Relaxed crystal structures

Ni3TeO6 (R3), relaxed in r2SCAN+rVV10:
{"group": "R3", "cell": {"a": 5.086, "c": 13.716}, "sites": [["Te", "3a", 0, 0, 0.159], ["Ni", "3a", 0, 0, 0.3592], ["Ni", "3a", 0, 0, 0.6513], ["Ni", "3a", 0, 0, 0.8533], ["O", "9b", 0.2957, -0.0019, 0.2517], ["O", "9b", 0.3433, 0.3135, 0.0896]]}

Rb2NiO3 (Cmcm), relaxed in r2SCAN+rVV10:
{"group": "Cmcm", "cell": {"a": 11.744, "b": 6.715, "c": 5.786}, "sites": [["Rb", "8g", 0.1491, 0.2844, 0.25], ["Ni", "4c", 0, 0.8373, 0.25], ["O", "4a", 0, 0, 0], ["O", "8g", 0.1191, 0.6933, 0.25]]}

Rb2NiO3 (Cmcm), relaxed in r2SCAN+rVV10:
{"group": "Cmcm", "cell": {"a": 10.114, "b": 7.097, "c": 5.36}, "sites": [["Rb", "8g", 0.1624, 0.6464, 0.25], ["Ni", "4c", 0, 0.0458, 0.25], ["O", "8e", 0.1202, 0, 0], ["O", "4c", 0, 0.3009, 0.25]]}

Cs2NiO3 (Cmcm), relaxed in r2SCAN+rVV10:
{"group": "Cmcm", "cell": {"a": 10.687, "b": 7.583, "c": 5.436}, "sites": [["Cs", "8g", 0.1639, 0.6536, 0.25], ["Ni", "4c", 0, 0.0428, 0.25], ["O", "8e", 0.1133, 0, 0], ["O", "4c", 0, 0.2826, 0.25]]}

K2NiO3 (Immm), relaxed in r2SCAN+rVV10:
{"group": "Immm", "cell": {"a": 3.787, "b": 3.948, "c": 12.732}, "sites": [["Ni", "2a", 0, 0, 0], ["O", "2b", 0.5, 0, 0], ["O", "4i", 0, 0, 0.1345], ["K", "4i", 0, 0, 0.349]]}

Ni4PtO6 (P2/m), relaxed in r2SCAN+rVV10:
{"group": "P2/m", "cell": {"a": 5.024, "b": 2.997, "c": 7.294, "beta": 92.78}, "sites": [["Pt", "1a", 0, 0, 0], ["Ni", "2m", 0.6479, 0, 0.3264], ["Ni", "2n", 0.1602, 0.5, 0.3439], ["O", "2m", 0.2973, 0, 0.1978], ["O", "2n", 0.8435, 0.5, 0.1555], ["O", "1c", 0, 0, 0.5], ["O", "1h", 0.5, 0.5, 0.5]]}

Cs2NiO3 (Cmme), relaxed in r2SCAN+rVV10:
{"group": "Cmme", "cell": {"a": 5.935, "b": 13.346, "c": 6.535}, "sites": [["Cs", "8m", 0, 0.0989, 0.258], ["Ni", "4g", 0, 0.25, 0.8272], ["O", "4e", 0.25, 0.25, 0], ["O", "8m", 0, 0.1338, 0.7106]]}
